Relaxed crystal structures

LiNb2O5 (P1), relaxed in r2SCAN:
{"group": "P1", "cell": {"a": 5.986, "b": 5.133, "c": 7.23, "alpha": 90.45, "beta": 108.45, "gamma": 116.81}, "sites": [["Li", "1a", 0.74, 0.3766, 0.815], ["Li", "1a", 0.6507, 0.1943, 0.2108], ["Nb", "1a", 0.0781, 0.048, 0.0804], ["Nb", "1a", 0.2828, 0.5754, 0.2864], ["Nb", "1a", 0.0143, 0.9648, 0.5549], ["Nb", "1a", 0.344, 0.6669, 0.8076], ["O", "1a", 0.0917, 0.857, 0.3134], ["O", "1a", 0.0959, 0.2098, 0.8057], ["O", "1a", 0.9106, 0.3011, 0.0877], ["O", "1a", 0.9262, 0.6166, 0.6455], ["O", "1a", 0.29, 0.8078, 0.0361], ["O", "1a", 0.2517, 0.4354, 0.5281], ["O", "1a", 0.6837, 0.7106, 0.9117], ["O", "1a", 0.6831, 0.931, 0.4055], ["O", "1a", 0.4472, 0.3888, 0.1815], ["O", "1a", 0.4117, 0.0091, 0.7022]]}

LiNb2O5 (P1), relaxed in r2SCAN:
{"group": "P1", "cell": {"a": 5.912, "b": 5.104, "c": 7.418, "alpha": 88.67, "beta": 110.62, "gamma": 117.04}, "sites": [["Li", "1a", 0.74, 0.3766, 0.815], ["Li", "1a", 0.7257, 0.3555, 0.3239], ["Nb", "1a", 0.0707, 0.0223, 0.0656], ["Nb", "1a", 0.2335, 0.6401, 0.2599], ["Nb", "1a", 0.9799, 0.9816, 0.5474], ["Nb", "1a", 0.3181, 0.6617, 0.7774], ["O", "1a", 0.0284, 0.8494, 0.3146], ["O", "1a", 0.0661, 0.2087, 0.7984], ["O", "1a", 0.9022, 0.2932, 0.1161], ["O", "1a", 0.8823, 0.612, 0.6182], ["O", "1a", 0.232, 0.7742, 0.9929], ["O", "1a", 0.2045, 0.4426, 0.5165], ["O", "1a", 0.667, 0.6997, 0.9015], ["O", "1a", 0.6351, 0.956, 0.4006], ["O", "1a", 0.3929, 0.367, 0.2024], ["O", "1a", 0.3886, 0.0234, 0.6939]]}
